Relaxed structures from a DFT study of AlH(CH3) adsorbed on Al-terminated γ-TiAl(110)

They can include metastable forms and reference structures, such as a clean host or a free molecule. Learned potentials proposed many of the starting structures, and made any amorphous part.

A slab (Al49CH4Ti36), relaxed in rev-vdW-DF2 with the first 48 atoms held:
90
Lattice="12.1905 0 0 -4.0635 11.2331 0 0 0 25" pbc="T T F"
Al 0 1.404 6
Al 4.064 1.404 6
Al 8.127 1.404 6
Al 0 4.212 6
Al 4.064 4.212 6
Al 8.127 4.212 6
Al 0 7.021 6
Al 4.064 7.021 6
Al 8.127 7.021 6
Al 0 9.829 6
Al 4.064 9.829 6
Al 8.127 9.829 6
Ti 2.032 0 7.404
Ti 6.095 0 7.404
Ti 10.159 0 7.404
Ti 2.032 2.808 7.404
Ti 6.095 2.808 7.404
Ti 10.159 2.808 7.404
Ti -2.032 5.617 7.404
Ti 2.032 5.617 7.404
Ti 6.095 5.617 7.404
Ti -2.032 8.425 7.404
Ti 2.032 8.425 7.404
Ti 6.095 8.425 7.404
Al 0 1.404 8.808
Al 4.064 1.404 8.808
Al 8.127 1.404 8.808
Al 0 4.212 8.808
Al 4.064 4.212 8.808
Al 8.127 4.212 8.808
Al 0 7.021 8.808
Al 4.064 7.021 8.808
Al 8.127 7.021 8.808
Al 0 9.829 8.808
Al 4.064 9.829 8.808
Al 8.127 9.829 8.808
Ti 2.032 0 10.212
Ti 6.095 0 10.212
Ti 10.159 0 10.212
Ti 2.032 2.808 10.212
Ti 6.095 2.808 10.212
Ti 10.159 2.808 10.212
Ti -2.032 5.617 10.212
Ti 2.032 5.617 10.212
Ti 6.095 5.617 10.212
Ti -2.032 8.425 10.212
Ti 2.032 8.425 10.212
Ti 6.095 8.425 10.212
Al 0.002 1.4 11.637
Al 4.059 1.395 11.642
Al 8.126 1.415 11.629
Al 0.003 4.213 11.636
Al 4.062 4.203 11.635
Al 8.127 4.222 11.634
Al 0.007 7.022 11.631
Al 4.062 7.012 11.623
Al 8.131 7.028 11.64
Al -0.001 9.829 11.641
Al 4.064 9.84 11.624
Al 8.123 9.826 11.65
Ti 6.112 0.007 13.046
Ti 6.101 2.817 13.045
Ti 10.15 2.829 13.038
Ti -2.013 5.634 13.044
Ti 2.045 5.606 13.039
Ti 2.074 8.425 13.028
Ti 6.04 8.429 13.036
Ti 10.14 0.013 13.05
Ti 2.029 2.783 13.054
Ti 6.079 5.623 13.05
Ti -2.024 8.429 13.065
Ti -2.032 11.201 13.096
Al 0.06 7.023 14.34
Al 8.082 7.039 14.347
Al -0.026 1.422 14.354
Al 4.079 1.397 14.376
Al 8.13 1.423 14.363
Al 0.009 4.222 14.363
Al 4.062 4.202 14.361
Al 8.123 4.237 14.361
Al 4.056 7.015 14.364
Al 0.091 9.824 14.369
Al 4.066 9.841 14.372
Al 7.932 9.866 14.518
Al -2.206 8.775 15.699
H 8.5 9.756 16.134
C -1.627 8.404 17.548
H -0.761 7.724 17.577
H -2.447 7.942 18.119
H -1.346 9.336 18.063

A slab (Al49CH4Ti36), relaxed in rev-vdW-DF2 with the first 48 atoms held:
90
Lattice="12.1905 0 0 -4.0635 11.2331 0 0 0 25" pbc="T T F"
Al 0 1.404 6
Al 4.064 1.404 6
Al 8.127 1.404 6
Al 0 4.212 6
Al 4.064 4.212 6
Al 8.127 4.212 6
Al 0 7.021 6
Al 4.064 7.021 6
Al 8.127 7.021 6
Al 0 9.829 6
Al 4.064 9.829 6
Al 8.127 9.829 6
Ti 2.032 0 7.404
Ti 6.095 0 7.404
Ti 10.159 0 7.404
Ti 2.032 2.808 7.404
Ti 6.095 2.808 7.404
Ti 10.159 2.808 7.404
Ti -2.032 5.617 7.404
Ti 2.032 5.617 7.404
Ti 6.095 5.617 7.404
Ti -2.032 8.425 7.404
Ti 2.032 8.425 7.404
Ti 6.095 8.425 7.404
Al 0 1.404 8.808
Al 4.064 1.404 8.808
Al 8.127 1.404 8.808
Al 0 4.212 8.808
Al 4.064 4.212 8.808
Al 8.127 4.212 8.808
Al 0 7.021 8.808
Al 4.064 7.021 8.808
Al 8.127 7.021 8.808
Al 0 9.829 8.808
Al 4.064 9.829 8.808
Al 8.127 9.829 8.808
Ti 2.032 0 10.212
Ti 6.095 0 10.212
Ti 10.159 0 10.212
Ti 2.032 2.808 10.212
Ti 6.095 2.808 10.212
Ti 10.159 2.808 10.212
Ti -2.032 5.617 10.212
Ti 2.032 5.617 10.212
Ti 6.095 5.617 10.212
Ti -2.032 8.425 10.212
Ti 2.032 8.425 10.212
Ti 6.095 8.425 10.212
Al -0.005 1.398 11.638
Al 4.069 1.413 11.63
Al 8.131 1.398 11.64
Al -0.006 4.204 11.633
Al 4.066 4.22 11.635
Al 8.129 4.214 11.638
Al -0.002 7.013 11.621
Al 4.059 7.024 11.633
Al 8.126 7.026 11.639
Al 0 9.84 11.624
Al 4.064 9.828 11.641
Al 8.129 9.827 11.65
Ti 6.086 0.007 13.044
Ti 2.044 2.813 13.037
Ti 6.097 2.825 13.048
Ti -2.02 5.615 13.049
Ti 2.011 5.614 13.038
Ti 6.089 5.634 13.048
Ti -1.979 8.43 13.032
Ti 1.985 8.425 13.03
Ti 2.053 0.014 13.052
Ti 10.151 2.79 13.054
Ti 6.095 8.427 13.064
Ti 6.085 11.202 13.094
Al 0.019 1.42 14.35
Al 4.006 7.025 14.336
Al 8.178 7.036 14.348
Al 4.068 1.419 14.364
Al 8.111 1.403 14.381
Al -0.001 4.204 14.358
Al 4.058 4.23 14.362
Al 8.133 4.226 14.367
Al -0.001 7.014 14.366
Al -0.001 9.841 14.372
Al 3.973 9.823 14.37
Al 8.319 9.866 14.517
Al 6.27 8.771 15.698
H 7.751 9.759 16.132
C 5.695 8.394 17.547
H 4.838 7.704 17.576
H 6.522 7.942 18.118
H 5.403 9.322 18.064

A slab (Al49CH4Ti36), relaxed in rev-vdW-DF2 with the first 48 atoms held:
90
Lattice="12.1905 0 0 -4.0635 11.2331 0 0 0 25" pbc="T T F"
Al 0 1.404 6
Al 4.064 1.404 6
Al 8.127 1.404 6
Al 0 4.212 6
Al 4.064 4.212 6
Al 8.127 4.212 6
Al 0 7.021 6
Al 4.064 7.021 6
Al 8.127 7.021 6
Al 0 9.829 6
Al 4.064 9.829 6
Al 8.127 9.829 6
Ti 2.032 0 7.404
Ti 6.095 0 7.404
Ti 10.159 0 7.404
Ti 2.032 2.808 7.404
Ti 6.095 2.808 7.404
Ti 10.159 2.808 7.404
Ti -2.032 5.617 7.404
Ti 2.032 5.617 7.404
Ti 6.095 5.617 7.404
Ti -2.032 8.425 7.404
Ti 2.032 8.425 7.404
Ti 6.095 8.425 7.404
Al 0 1.404 8.808
Al 4.064 1.404 8.808
Al 8.127 1.404 8.808
Al 0 4.212 8.808
Al 4.064 4.212 8.808
Al 8.127 4.212 8.808
Al 0 7.021 8.808
Al 4.064 7.021 8.808
Al 8.127 7.021 8.808
Al 0 9.829 8.808
Al 4.064 9.829 8.808
Al 8.127 9.829 8.808
Ti 2.032 0 10.212
Ti 6.095 0 10.212
Ti 10.159 0 10.212
Ti 2.032 2.808 10.212
Ti 6.095 2.808 10.212
Ti 10.159 2.808 10.212
Ti -2.032 5.617 10.212
Ti 2.032 5.617 10.212
Ti 6.095 5.617 10.212
Ti -2.032 8.425 10.212
Ti 2.032 8.425 10.212
Ti 6.095 8.425 10.212
Al -0.005 1.383 11.609
Al 4.067 1.421 11.648
Al 8.13 1.418 11.644
Al 0 4.213 11.598
Al 4.068 7.008 11.643
Al 8.118 7.003 11.646
Al 0.004 7.056 11.604
Al 4.067 9.829 11.638
Al 8.12 9.806 11.63
Al 0.004 9.855 11.634
Al 4.062 4.207 11.656
Al 8.129 4.211 11.656
Ti 6.113 0.037 13.04
Ti 1.952 2.789 13.018
Ti 10.228 2.792 13.015
Ti -1.939 5.656 13.002
Ti 1.949 5.651 12.997
Ti -2.015 8.437 13.039
Ti 2.026 8.458 13.035
Ti -2.073 11.224 13.036
Ti 6.119 11.204 13.035
Ti 6.086 5.572 13.132
Ti 6.084 8.382 13.062
Ti 6.106 2.822 13.241
Al 3.952 1.403 14.342
Al 8.248 1.398 14.349
Al -0.01 1.378 14.36
Al -0.001 4.222 14.354
Al 3.789 4.256 14.354
Al 8.404 4.267 14.353
Al 4.004 7.016 14.361
Al 8.177 7.01 14.358
Al 0.01 7.069 14.361
Al 4.061 9.834 14.37
Al 8.123 9.792 14.368
Al 0.007 9.87 14.358
H 6.122 2.369 15.04
Al 6.097 4.124 15.6
C 6.102 4.153 17.569
H 6.102 5.189 17.94
H 5.214 3.647 17.976
H 6.995 3.649 17.97
